Relaxed structures from a DFT study of an adlayer of Me-amd on Sc/Si-terminated ScSi(010) (axes c < a < b)

They can include metastable forms and reference structures, such as a clean host or a free molecule. Learned potentials proposed many of the starting structures, and made any amorphous part.

A slab (C12H27N6Sc44Si44), relaxed in rev-vdW-DF2 with the first 44 atoms held:
133
Lattice="13.552 0 0 -4.034 11.804 0 0 0 27.5" pbc="T T F"
Sc 0.741 0.536 6
Sc 8.998 1.61 6
Sc 3.703 2.683 6
Sc 11.96 3.756 6
Sc 6.666 4.829 6
Sc 1.371 5.902 6
Sc 9.628 6.975 6
Sc 4.334 8.048 6
Sc -0.961 9.121 6
Sc 7.296 10.194 6
Sc 2.001 11.267 6
Si 3.388 0 6.562
Si 11.645 1.073 6.562
Si 6.35 2.146 6.562
Si 1.056 3.219 6.562
Si 9.313 4.292 6.562
Si 4.018 5.365 6.562
Si -1.276 6.439 6.562
Si 6.981 7.512 6.562
Si 1.686 8.585 6.562
Si 9.943 9.658 6.562
Si 4.649 10.731 6.562
Si 10.164 0 8.182
Si 4.869 1.073 8.182
Si -0.425 2.146 8.182
Si 7.832 3.219 8.182
Si 2.537 4.292 8.182
Si 10.794 5.365 8.182
Si 5.5 6.439 8.182
Si 0.205 7.512 8.182
Si 8.462 8.585 8.182
Si 3.167 9.658 8.182
Si -2.127 10.731 8.182
Sc 7.517 0.536 8.744
Sc 2.222 1.61 8.744
Sc 10.479 2.683 8.744
Sc 5.184 3.756 8.744
Sc -0.11 4.829 8.744
Sc 8.147 5.902 8.744
Sc 2.852 6.975 8.744
Sc -2.442 8.048 8.744
Sc 5.815 9.121 8.744
Sc 0.52 10.194 8.744
Sc 8.777 11.267 8.744
Sc 10.173 0.007 10.937
Sc 4.869 1.073 10.941
Sc -0.435 2.14 10.937
Sc 7.828 3.213 10.935
Sc 2.539 4.295 10.927
Sc 10.802 5.372 10.945
Sc 5.504 6.441 10.941
Sc 0.2 7.51 10.941
Sc 8.454 8.579 10.945
Sc 3.165 9.656 10.926
Sc -2.124 10.738 10.935
Si 7.512 0.533 11.499
Si 2.226 1.614 11.499
Si 10.477 2.689 11.494
Si 5.184 3.757 11.508
Si -0.107 4.832 11.5
Si 8.147 5.899 11.501
Si 2.852 6.976 11.505
Si -2.443 8.052 11.5
Si 5.811 9.119 11.5
Si 0.52 10.194 11.507
Si 8.779 11.261 11.494
Si 3.689 2.709 13.111
Si 6.678 4.8 13.111
Si 1.391 5.884 13.107
Si 4.313 8.068 13.107
Si -0.974 9.151 13.109
Si 2.014 11.242 13.11
Si 0.746 0.54 13.164
Si 8.992 1.607 13.164
Si 11.965 3.763 13.167
Si 9.628 6.975 13.166
Si 7.291 10.188 13.167
Sc 11.645 1.073 13.568
Sc 1.054 3.218 13.554
Sc 9.315 4.286 13.551
Sc 9.941 9.664 13.55
Sc 4.65 10.733 13.553
Sc 3.434 0.041 13.725
Sc 6.304 2.106 13.724
Sc 4.059 5.398 13.716
Sc -1.224 6.482 13.731
Sc 6.928 7.47 13.731
Sc 1.645 8.554 13.716
N 3.968 0.338 15.821
N 5.766 1.798 15.815
H 2.79 4.591 15.802
N 4.523 5.764 15.813
N -0.716 6.862 15.822
N 6.419 7.095 15.822
N 1.175 8.199 15.814
H 2.901 9.382 15.805
H -1.612 10.729 15.831
H 7.345 3.175 15.859
H 11.12 5.661 15.887
H 8.142 8.285 15.889
C 4.87 1.065 16.483
C 3.475 5.059 16.539
C 5.464 6.432 16.483
C 0.233 7.532 16.484
C 2.215 8.916 16.541
C 6.703 2.618 16.571
C -1.731 6.152 16.59
C 7.434 7.802 16.591
C -1.001 11.301 16.559
H 2.322 0.072 17.182
H 7.381 2.028 17.216
H 6.206 3.388 17.192
H 3.855 4.232 17.169
H -1.316 5.348 17.227
H 2.843 5.724 17.156
H 11.205 6.82 17.223
H 8.043 7.134 17.23
H 2.846 8.258 17.168
H 7.022 8.613 17.221
H 1.826 9.744 17.163
H -0.503 10.54 17.188
C 4.909 1.079 17.997
C 5.478 6.46 17.997
C 0.212 7.513 17.998
H 5.883 0.711 18.358
H 4.805 2.109 18.373
H 4.658 5.889 18.441
H 6.427 6.051 18.379
H 0.287 6.478 18.369
H 5.413 7.497 18.363
H -0.744 7.911 18.373
H 1.023 8.096 18.442
H 4.122 0.471 18.45

A slab (C12H27N6Sc44Si44), relaxed in rev-vdW-DF2 with the first 44 atoms held:
133
Lattice="13.552 0 0 -4.034 11.804 0 0 0 27.5" pbc="T T F"
Sc 0.741 0.536 6
Sc 8.998 1.61 6
Sc 3.703 2.683 6
Sc 11.96 3.756 6
Sc 6.666 4.829 6
Sc 1.371 5.902 6
Sc 9.628 6.975 6
Sc 4.334 8.048 6
Sc -0.961 9.121 6
Sc 7.296 10.194 6
Sc 2.001 11.267 6
Si 3.388 0 6.562
Si 11.645 1.073 6.562
Si 6.35 2.146 6.562
Si 1.056 3.219 6.562
Si 9.313 4.292 6.562
Si 4.018 5.365 6.562
Si -1.276 6.439 6.562
Si 6.981 7.512 6.562
Si 1.686 8.585 6.562
Si 9.943 9.658 6.562
Si 4.649 10.731 6.562
Si 10.164 0 8.182
Si 4.869 1.073 8.182
Si -0.425 2.146 8.182
Si 7.832 3.219 8.182
Si 2.537 4.292 8.182
Si 10.794 5.365 8.182
Si 5.5 6.439 8.182
Si 0.205 7.512 8.182
Si 8.462 8.585 8.182
Si 3.167 9.658 8.182
Si -2.127 10.731 8.182
Sc 7.517 0.536 8.744
Sc 2.222 1.61 8.744
Sc 10.479 2.683 8.744
Sc 5.184 3.756 8.744
Sc -0.11 4.829 8.744
Sc 8.147 5.902 8.744
Sc 2.852 6.975 8.744
Sc -2.442 8.048 8.744
Sc 5.815 9.121 8.744
Sc 0.52 10.194 8.744
Sc 8.777 11.267 8.744
Sc 10.166 0.002 10.926
Sc 4.877 1.079 10.945
Sc -0.421 2.148 10.941
Sc 7.827 3.217 10.941
Sc 2.529 4.286 10.945
Sc 10.792 5.364 10.927
Sc 5.503 6.445 10.935
Sc 0.214 7.519 10.937
Sc 8.462 8.585 10.941
Sc 3.158 9.651 10.937
Sc -2.131 10.725 10.935
Si 7.52 0.539 11.5
Si 2.222 1.607 11.5
Si 10.479 2.683 11.505
Si 5.184 3.759 11.5
Si -0.114 4.827 11.5
Si 8.147 5.901 11.508
Si 2.854 6.969 11.494
Si -2.447 8.044 11.499
Si 5.819 9.125 11.499
Si 0.518 10.201 11.494
Si 8.777 11.268 11.507
Si 0.753 0.507 13.11
Si 9.018 1.591 13.107
Si 11.94 3.775 13.107
Si 6.653 4.859 13.111
Si 9.642 6.949 13.111
Si 7.282 10.221 13.11
Si 3.703 2.683 13.166
Si 1.366 5.895 13.167
Si 4.339 8.051 13.164
Si -0.967 9.118 13.164
Si 2.006 11.275 13.167
Sc 4.016 5.372 13.551
Sc -1.275 6.44 13.554
Sc 1.686 8.585 13.568
Sc 4.647 10.729 13.553
Sc -0.644 11.798 13.55
Sc 11.686 1.104 13.716
Sc 6.403 2.189 13.731
Sc 1.003 3.176 13.731
Sc 9.272 4.261 13.716
Sc 7.027 7.553 13.724
Sc 9.897 9.618 13.726
H 10.424 0.285 15.805
N 12.156 1.46 15.814
N 6.912 2.562 15.823
N 0.495 2.797 15.822
N 8.808 3.893 15.813
H 10.528 5.085 15.802
N 7.56 7.866 15.815
N 9.358 9.327 15.821
H -2.626 10.714 15.83
H 5.178 1.389 15.889
H 2.207 4.004 15.887
H 6.01 6.457 15.861
C 11.114 0.746 16.542
C -0.454 2.127 16.484
C 7.868 3.224 16.483
C 9.852 4.604 16.538
C 8.451 8.605 16.483
C 5.895 1.858 16.591
C 1.508 3.509 16.59
C 6.627 7.042 16.572
C -3.256 10.164 16.559
H 10.494 3.94 17.148
H 6.303 1.038 17.212
H 10.487 1.405 17.171
H 5.297 2.527 17.24
H 2.128 2.842 17.221
H 1.092 4.31 17.229
H 9.467 5.421 17.177
H 7.128 6.298 17.219
H 5.924 7.631 17.191
H -2.563 9.588 17.199
H 9.802 10.943 17.169
H 7.466 11.718 17.161
C -0.433 2.146 17.998
C 7.855 3.195 17.997
C 8.405 8.599 17.997
H 12.315 1.554 18.443
H 0.528 1.759 18.372
H 7.883 2.157 18.362
H -0.52 3.18 18.369
H 6.922 3.638 18.38
H 8.696 3.736 18.44
H 8.591 7.583 18.38
H 7.405 8.89 18.352
H 9.14 9.27 18.449

A slab (C16H36N8Sc44Si44), relaxed in rev-vdW-DF2 with the first 44 atoms held:
148
Lattice="13.552 0 0 -4.034 11.804 0 0 0 27.5" pbc="T T F"
Sc 0.741 0.536 6
Sc 8.998 1.61 6
Sc 3.703 2.683 6
Sc 11.96 3.756 6
Sc 6.666 4.829 6
Sc 1.371 5.902 6
Sc 9.628 6.975 6
Sc 4.334 8.048 6
Sc -0.961 9.121 6
Sc 7.296 10.194 6
Sc 2.001 11.267 6
Si 3.388 0 6.562
Si 11.645 1.073 6.562
Si 6.35 2.146 6.562
Si 1.056 3.219 6.562
Si 9.313 4.292 6.562
Si 4.018 5.365 6.562
Si -1.276 6.439 6.562
Si 6.981 7.512 6.562
Si 1.686 8.585 6.562
Si 9.943 9.658 6.562
Si 4.649 10.731 6.562
Si 10.164 0 8.182
Si 4.869 1.073 8.182
Si -0.425 2.146 8.182
Si 7.832 3.219 8.182
Si 2.537 4.292 8.182
Si 10.794 5.365 8.182
Si 5.5 6.439 8.182
Si 0.205 7.512 8.182
Si 8.462 8.585 8.182
Si 3.167 9.658 8.182
Si -2.127 10.731 8.182
Sc 7.517 0.536 8.744
Sc 2.222 1.61 8.744
Sc 10.479 2.683 8.744
Sc 5.184 3.756 8.744
Sc -0.11 4.829 8.744
Sc 8.147 5.902 8.744
Sc 2.852 6.975 8.744
Sc -2.442 8.048 8.744
Sc 5.815 9.121 8.744
Sc 0.52 10.194 8.744
Sc 8.777 11.267 8.744
Sc 10.169 0.002 10.928
Sc 4.882 1.071 10.934
Sc -0.419 2.147 10.944
Sc 7.84 3.213 10.943
Sc 2.542 4.296 10.932
Sc 5.493 6.429 10.936
Sc 0.19 7.512 10.942
Sc 8.459 8.584 10.93
Sc 3.152 9.653 10.928
Sc -2.129 10.736 10.935
Sc 10.803 5.371 10.95
Si 7.523 0.531 11.497
Si 2.231 1.613 11.491
Si 10.497 2.678 11.511
Si 5.192 3.751 11.5
Si -0.11 4.821 11.517
Si 8.148 5.901 11.49
Si 2.843 6.976 11.5
Si -2.45 8.063 11.517
Si 5.798 9.113 11.462
Si 0.506 10.195 11.513
Si 8.786 11.274 11.516
Si 0.779 0.565 13.111
Si 3.716 2.681 13.069
Si 1.371 5.904 13.077
Si 4.318 8.042 13.147
Si -1.004 9.162 13.122
Si 7.259 10.168 13.081
Si 2.018 11.239 13.1
Si 9.013 1.597 13.156
Si 11.976 3.739 13.176
Si 6.662 4.819 13.155
Si 9.628 6.996 13.162
Sc 9.312 4.304 13.545
Sc 6.973 7.512 13.549
Sc 4.654 10.716 13.547
Sc 3.445 0.043 13.734
Sc 11.684 0.988 13.739
Sc 6.325 2.102 13.718
Sc 1.124 3.254 13.74
Sc 3.98 5.336 13.712
Sc -1.228 6.473 13.728
Sc 1.624 8.557 13.719
Sc 9.868 9.732 13.735
N 11.964 0.305 15.81
N 4.033 0.382 15.803
N 5.909 1.735 15.829
H 0.158 2.186 15.803
N 1.696 3.615 15.807
N 3.536 5.018 15.819
N -0.717 6.819 15.825
N 1.115 8.24 15.818
H 2.689 9.621 15.821
N 9.318 10.236 15.794
H -1.753 11.036 15.776
H 10.708 1.987 15.882
H 7.605 2.959 15.91
H 11.188 5.526 15.899
H 5.238 6.234 15.886
H 10.577 8.552 15.874
C 4.99 1.016 16.48
C 0.756 2.774 16.53
C 2.615 4.31 16.477
C 0.213 7.518 16.486
C 8.555 11.117 16.457
C -0.998 11.398 16.507
C 11.127 1.229 16.575
C 6.939 2.412 16.604
C 4.532 5.749 16.587
C -1.663 6.024 16.597
C 2.082 9.047 16.551
C 9.949 9.161 16.556
H 9.22 8.466 17.015
H -0.583 10.495 16.993
H 10.258 0.74 17.053
H 0.031 3.347 17.14
H 2.796 8.446 17.146
H 7.586 1.717 17.175
H 1.247 2.022 17.176
H 5.141 5.098 17.242
H -1.18 5.215 17.178
H 4.101 6.56 17.204
H 1.615 9.802 17.21
H 2.458 0.172 17.254
H 11.684 1.792 17.348
H 6.534 3.165 17.306
H 11.27 6.625 17.291
H -2.927 9.524 17.354
C 5.077 0.921 17.989
C 2.643 4.308 17.991
C 0.21 7.476 18
C 8.399 10.941 17.953
H 7.943 9.962 18.175
H 6.029 0.45 18.284
H 4.26 0.34 18.427
H 5.071 1.923 18.444
H 1.763 3.829 18.431
H 3.538 3.778 18.358
H 2.706 5.336 18.376
H 0.24 6.434 18.354
H -0.721 7.915 18.395
H 1.055 8.011 18.443
H 9.383 10.947 18.448
H 7.781 11.715 18.416

A slab (C16H36N8Sc44Si44), relaxed in rev-vdW-DF2 with the first 44 atoms held:
148
Lattice="13.552 0 0 -4.034 11.804 0 0 0 27.5" pbc="T T F"
Sc 0.741 0.536 6
Sc 8.998 1.61 6
Sc 3.703 2.683 6
Sc 11.96 3.756 6
Sc 6.666 4.829 6
Sc 1.371 5.902 6
Sc 9.628 6.975 6
Sc 4.334 8.048 6
Sc -0.961 9.121 6
Sc 7.296 10.194 6
Sc 2.001 11.267 6
Si 3.388 0 6.562
Si 11.645 1.073 6.562
Si 6.35 2.146 6.562
Si 1.056 3.219 6.562
Si 9.313 4.292 6.562
Si 4.018 5.365 6.562
Si -1.276 6.439 6.562
Si 6.981 7.512 6.562
Si 1.686 8.585 6.562
Si 9.943 9.658 6.562
Si 4.649 10.731 6.562
Si 10.164 0 8.182
Si 4.869 1.073 8.182
Si -0.425 2.146 8.182
Si 7.832 3.219 8.182
Si 2.537 4.292 8.182
Si 10.794 5.365 8.182
Si 5.5 6.439 8.182
Si 0.205 7.512 8.182
Si 8.462 8.585 8.182
Si 3.167 9.658 8.182
Si -2.127 10.731 8.182
Sc 7.517 0.536 8.744
Sc 2.222 1.61 8.744
Sc 10.479 2.683 8.744
Sc 5.184 3.756 8.744
Sc -0.11 4.829 8.744
Sc 8.147 5.902 8.744
Sc 2.852 6.975 8.744
Sc -2.442 8.048 8.744
Sc 5.815 9.121 8.744
Sc 0.52 10.194 8.744
Sc 8.777 11.267 8.744
Sc 10.158 -0.001 10.929
Sc 4.871 1.069 10.935
Sc -0.41 2.152 10.928
Sc 7.835 3.221 10.93
Sc 2.552 4.294 10.942
Sc 10.8 5.377 10.937
Sc 0.2 7.509 10.932
Sc 8.454 8.592 10.943
Sc 3.161 9.658 10.944
Sc -2.14 10.734 10.934
Sc 5.491 6.435 10.95
Si 7.508 0.532 11.517
Si 2.235 1.611 11.513
Si 10.495 2.692 11.462
Si 5.191 3.742 11.516
Si -0.101 4.83 11.5
Si 8.146 5.904 11.49
Si 2.852 6.985 11.517
Si -2.45 8.054 11.5
Si 5.797 9.128 11.511
Si 0.51 10.193 11.491
Si 8.771 11.274 11.497
Si 0.723 0.568 13.1
Si 9.034 1.638 13.082
Si 3.744 2.643 13.123
Si 11.975 3.764 13.146
Si 1.37 5.902 13.076
Si -0.975 9.125 13.068
Si 1.962 11.241 13.112
Si 6.665 4.81 13.162
Si 9.632 6.987 13.155
Si 4.317 8.067 13.176
Si 7.28 10.209 13.157
Sc 11.639 1.09 13.548
Sc 9.32 4.294 13.548
Sc 6.982 7.501 13.545
Sc 6.424 2.074 13.735
Sc 1.117 3.25 13.718
Sc 3.97 5.332 13.726
Sc -1.237 6.47 13.715
Sc 1.618 8.552 13.739
Sc 9.969 9.704 13.718
Sc 4.608 10.818 13.739
Sc -0.705 11.763 13.735
H 4.482 0.788 15.787
N 6.971 1.57 15.796
H 0.06 2.188 15.831
N 1.608 3.598 15.815
N 3.45 5.006 15.824
N -0.823 6.815 15.826
N 1.016 8.219 15.799
H 2.604 9.593 15.818
N -3.179 10.088 15.831
N -1.306 11.446 15.806
N 4.322 11.499 15.811
H 5.724 3.264 15.874
H 11.097 5.508 15.865
H 5.157 6.218 15.901
H 8.701 8.832 15.916
H 5.585 9.822 15.88
C 3.709 0.451 16.509
C 7.73 0.686 16.458
C 2.498 4.337 16.482
C 0.071 7.562 16.475
C 1.944 9.061 16.533
C -2.275 10.826 16.48
C 6.344 2.648 16.557
C 0.628 2.811 16.552
C 4.404 5.793 16.594
C -1.836 6.087 16.578
C 9.336 9.421 16.605
C 5.156 10.573 16.575
H 3.283 1.37 16.955
H 7.075 3.336 17.022
H -0.118 3.427 17.089
H 3.942 6.656 17.111
H 11.02 6.747 17.128
H 1.447 9.857 17.121
H 8.661 10.124 17.131
H 6.02 11.062 17.063
H 2.608 8.491 17.212
H 1.084 2.101 17.267
H 4.965 5.199 17.34
H -1.411 5.348 17.283
H 9.738 8.705 17.348
H 4.596 10.002 17.339
H 0.233 11.701 17.289
H 5.661 2.288 17.351
C 7.882 0.857 17.955
C 2.458 4.42 17.994
C 0.033 7.704 17.982
C -2.391 10.958 17.985
H 8.362 1.824 18.179
H 2.578 5.46 18.328
H -0.16 8.755 18.255
H -3.368 11.392 18.251
H 8.477 0.068 18.42
H 6.896 0.876 18.445
H 3.294 3.848 18.433
H 1.525 4.031 18.413
H 1.008 7.441 18.422
H -1.609 11.588 18.419
H -0.734 7.083 18.453
H -2.346 9.969 18.468

A slab (C16H36N8Sc44Si44), relaxed in rev-vdW-DF2 with the first 44 atoms held:
148
Lattice="13.552 0 0 -4.034 11.804 0 0 0 27.5" pbc="T T F"
Sc 0.741 0.536 6
Sc 8.998 1.61 6
Sc 3.703 2.683 6
Sc 11.96 3.756 6
Sc 6.666 4.829 6
Sc 1.371 5.902 6
Sc 9.628 6.975 6
Sc 4.334 8.048 6
Sc -0.961 9.121 6
Sc 7.296 10.194 6
Sc 2.001 11.267 6
Si 3.388 0 6.562
Si 11.645 1.073 6.562
Si 6.35 2.146 6.562
Si 1.056 3.219 6.562
Si 9.313 4.292 6.562
Si 4.018 5.365 6.562
Si -1.276 6.439 6.562
Si 6.981 7.512 6.562
Si 1.686 8.585 6.562
Si 9.943 9.658 6.562
Si 4.649 10.731 6.562
Si 10.164 0 8.182
Si 4.869 1.073 8.182
Si -0.425 2.146 8.182
Si 7.832 3.219 8.182
Si 2.537 4.292 8.182
Si 10.794 5.365 8.182
Si 5.5 6.439 8.182
Si 0.205 7.512 8.182
Si 8.462 8.585 8.182
Si 3.167 9.658 8.182
Si -2.127 10.731 8.182
Sc 7.517 0.536 8.744
Sc 2.222 1.61 8.744
Sc 10.479 2.683 8.744
Sc 5.184 3.756 8.744
Sc -0.11 4.829 8.744
Sc 8.147 5.902 8.744
Sc 2.852 6.975 8.744
Sc -2.442 8.048 8.744
Sc 5.815 9.121 8.744
Sc 0.52 10.194 8.744
Sc 8.777 11.267 8.744
Sc 4.878 1.067 10.923
Sc -0.408 2.148 10.941
Sc 7.853 3.229 10.941
Sc 5.478 6.429 10.941
Sc 0.187 7.51 10.941
Sc 8.453 8.59 10.923
Sc 3.157 9.661 10.929
Sc -2.127 10.731 10.932
Sc 6.14 11.801 10.929
Sc 2.542 4.3 10.95
Sc 10.79 5.358 10.951
Si 7.535 0.545 11.47
Si 2.237 1.609 11.495
Si 10.501 2.674 11.513
Si 5.19 3.748 11.498
Si -0.111 4.829 11.525
Si 8.141 5.91 11.498
Si 2.83 6.984 11.512
Si -2.459 8.049 11.495
Si 5.796 9.112 11.469
Si 0.506 10.187 11.523
Si 8.791 11.274 11.522
Si 0.796 0.561 13.116
Si 3.73 2.638 13.113
Si 11.985 3.707 13.126
Si 1.346 5.951 13.124
Si 9.601 7.02 13.113
Si -1.018 9.096 13.115
Si 7.262 10.17 13.086
Si 2.035 11.291 13.088
Si 9.024 1.607 13.157
Si 6.666 4.829 13.152
Si 4.307 8.051 13.157
Sc 6.368 2.134 13.549
Sc 6.963 7.524 13.549
Sc 4.649 10.731 13.557
Sc 11.7 0.983 13.737
Sc 1.115 3.269 13.731
Sc 9.349 4.337 13.714
Sc 3.982 5.321 13.714
Sc -1.336 6.389 13.732
Sc 1.63 8.675 13.74
Sc 9.884 9.733 13.741
Sc -0.589 11.728 13.74
N 12.032 0.33 15.802
H 2.71 1.092 15.837
H -0.034 2.436 15.789
N 1.635 3.702 15.806
N 9.77 4.672 15.836
N 3.557 4.993 15.837
N -1.861 5.963 15.807
H -0.136 7.151 15.776
H -2.887 8.595 15.814
N 1.289 9.319 15.808
N 9.416 10.288 15.798
N -0.135 11.16 15.794
H 10.732 1.981 15.894
H 7.983 3.585 15.923
H 5.391 5.997 15.921
H 2.64 7.709 15.868
C 3.189 0.385 16.547
C 0.578 3.004 16.52
C 2.578 4.356 16.487
C 10.742 5.318 16.488
C -0.788 6.642 16.517
C 10.142 9.258 16.536
C 0.605 10.267 16.462
C 8.674 11.181 16.46
C 11.184 1.233 16.576
C 8.711 4.045 16.617
C 4.626 5.604 16.617
C 2.157 8.421 16.568
H -0.122 3.683 17.043
H 10.344 0.715 17.076
H -0.128 5.954 17.079
H 9.486 8.594 17.13
H 2.976 8.948 17.091
H 3.851 0.999 17.188
H 0.951 2.25 17.24
H 8.139 4.769 17.23
H 4.29 6.457 17.236
H -1.138 7.441 17.198
H -2.623 9.667 17.199
H -1.662 11.784 17.176
H 11.735 1.809 17.345
H 9.071 3.238 17.283
H 5.148 4.883 17.275
H 1.616 7.799 17.307
C 2.568 4.371 18.002
C 10.736 5.309 18.002
C 0.686 10.376 17.971
C 8.556 11.126 17.969
H 7.515 10.909 18.262
H 1.338 11.221 18.255
H 12.845 0.295 18.416
H 3.338 3.687 18.396
H 1.603 4.063 18.416
H 10.695 4.275 18.381
H 2.805 5.373 18.386
H -1.939 5.799 18.434
H 9.836 5.819 18.384
H 1.088 9.473 18.439
H 9.2 10.365 18.419
H -0.303 10.579 18.405

A slab (C16H36N8Sc44Si44), relaxed in rev-vdW-DF2 with the first 44 atoms held:
148
Lattice="13.552 0 0 -4.034 11.804 0 0 0 27.5" pbc="T T F"
Sc 0.741 0.536 6
Sc 8.998 1.61 6
Sc 3.703 2.683 6
Sc 11.96 3.756 6
Sc 6.666 4.829 6
Sc 1.371 5.902 6
Sc 9.628 6.975 6
Sc 4.334 8.048 6
Sc -0.961 9.121 6
Sc 7.296 10.194 6
Sc 2.001 11.267 6
Si 3.388 0 6.562
Si 11.645 1.073 6.562
Si 6.35 2.146 6.562
Si 1.056 3.219 6.562
Si 9.313 4.292 6.562
Si 4.018 5.365 6.562
Si -1.276 6.439 6.562
Si 6.981 7.512 6.562
Si 1.686 8.585 6.562
Si 9.943 9.658 6.562
Si 4.649 10.731 6.562
Si 10.164 0 8.182
Si 4.869 1.073 8.182
Si -0.425 2.146 8.182
Si 7.832 3.219 8.182
Si 2.537 4.292 8.182
Si 10.794 5.365 8.182
Si 5.5 6.439 8.182
Si 0.205 7.512 8.182
Si 8.462 8.585 8.182
Si 3.167 9.658 8.182
Si -2.127 10.731 8.182
Sc 7.517 0.536 8.744
Sc 2.222 1.61 8.744
Sc 10.479 2.683 8.744
Sc 5.184 3.756 8.744
Sc -0.11 4.829 8.744
Sc 8.147 5.902 8.744
Sc 2.852 6.975 8.744
Sc -2.442 8.048 8.744
Sc 5.815 9.121 8.744
Sc 0.52 10.194 8.744
Sc 8.777 11.267 8.744
Sc 10.173 0.012 10.943
Sc -0.445 2.142 10.945
Sc 7.812 3.216 10.947
Sc 2.52 4.293 10.935
Sc 10.783 5.37 10.923
Sc 5.504 6.438 10.93
Sc 0.221 7.511 10.932
Sc 8.475 8.579 10.925
Sc 3.178 9.651 10.929
Sc -2.105 10.74 10.935
Sc 4.865 1.068 10.951
Si 7.517 0.538 11.512
Si 2.216 1.622 11.51
Si 10.455 2.694 11.515
Si 5.162 3.757 11.498
Si -0.126 4.823 11.489
Si 8.134 5.894 11.521
Si 2.86 6.968 11.524
Si -2.419 8.056 11.47
Si 5.838 9.122 11.476
Si 0.538 10.185 11.516
Si 8.787 11.261 11.492
Si 0.756 0.514 13.103
Si 3.667 2.731 13.119
Si 11.916 3.786 13.112
Si 6.615 4.805 13.115
Si 1.339 5.871 13.111
Si 9.662 7.001 13.084
Si 4.399 8.061 13.093
Si 7.313 10.174 13.148
Si 2.022 11.221 13.123
Si 8.988 1.632 13.173
Si -0.925 9.119 13.166
Sc 9.966 9.647 13.547
Sc 4.658 10.729 13.544
Sc -1.281 6.448 13.56
Sc 3.422 0.044 13.71
Sc 11.683 1.081 13.705
Sc 6.287 2.093 13.736
Sc 0.973 3.184 13.734
Sc 9.259 4.386 13.738
Sc 3.979 5.446 13.739
Sc 7.04 7.445 13.739
Sc 1.77 8.503 13.747
N 3.824 0.404 15.828
N 12.118 1.366 15.827
N 5.755 1.682 15.818
N 0.411 2.762 15.8
H 2.011 4.118 15.775
H 4.825 4.336 15.833
N 8.964 5.068 15.799
N 3.676 6.096 15.8
N 7.54 6.913 15.804
N 2.306 7.979 15.806
H 6.27 8.587 15.846
H 10.438 0.123 15.909
H 7.427 2.949 15.871
H 10.34 3.474 15.874
H 1.079 9.69 15.891
H -2.096 11.301 15.861
C 4.804 1.026 16.488
C -0.49 2.054 16.48
C 1.409 3.544 16.511
C 4.461 5.111 16.54
C 8.303 6.03 16.459
C 3.04 7.072 16.462
C 11.16 0.592 16.604
C 6.813 2.343 16.568
C 9.846 4.188 16.563
C 6.848 7.958 16.555
C 1.633 9.019 16.58
C -1.308 11.605 16.577
H 5.365 5.536 17.015
H 7.507 1.633 17.06
H 2.127 2.925 17.081
H 10.663 4.732 17.077
H 7.533 8.645 17.086
H 2.332 9.672 17.139
H -1.012 10.696 17.135
H 0.975 4.309 17.185
H 7.593 11.569 17.174
H 2.24 0.505 17.278
H 10.566 1.207 17.307
H 6.438 3.051 17.332
H 9.313 3.581 17.32
H 3.88 4.568 17.308
H 6.111 7.566 17.281
H 0.89 8.617 17.296
C 4.854 1.006 18.002
C -0.475 2.013 17.994
C 8.467 6.113 17.962
C 3.134 7.176 17.971
H 9.503 6.397 18.215
H 13.098 0.971 18.349
H 3.491 8.174 18.267
H 4.2 0.24 18.432
H 5.879 0.819 18.353
H 4.549 1.984 18.413
H 0.381 2.54 18.424
H 12.157 2.465 18.4
H 8.288 5.133 18.43
H 3.803 6.431 18.409
H 7.796 6.84 18.426
H 2.138 7.052 18.427
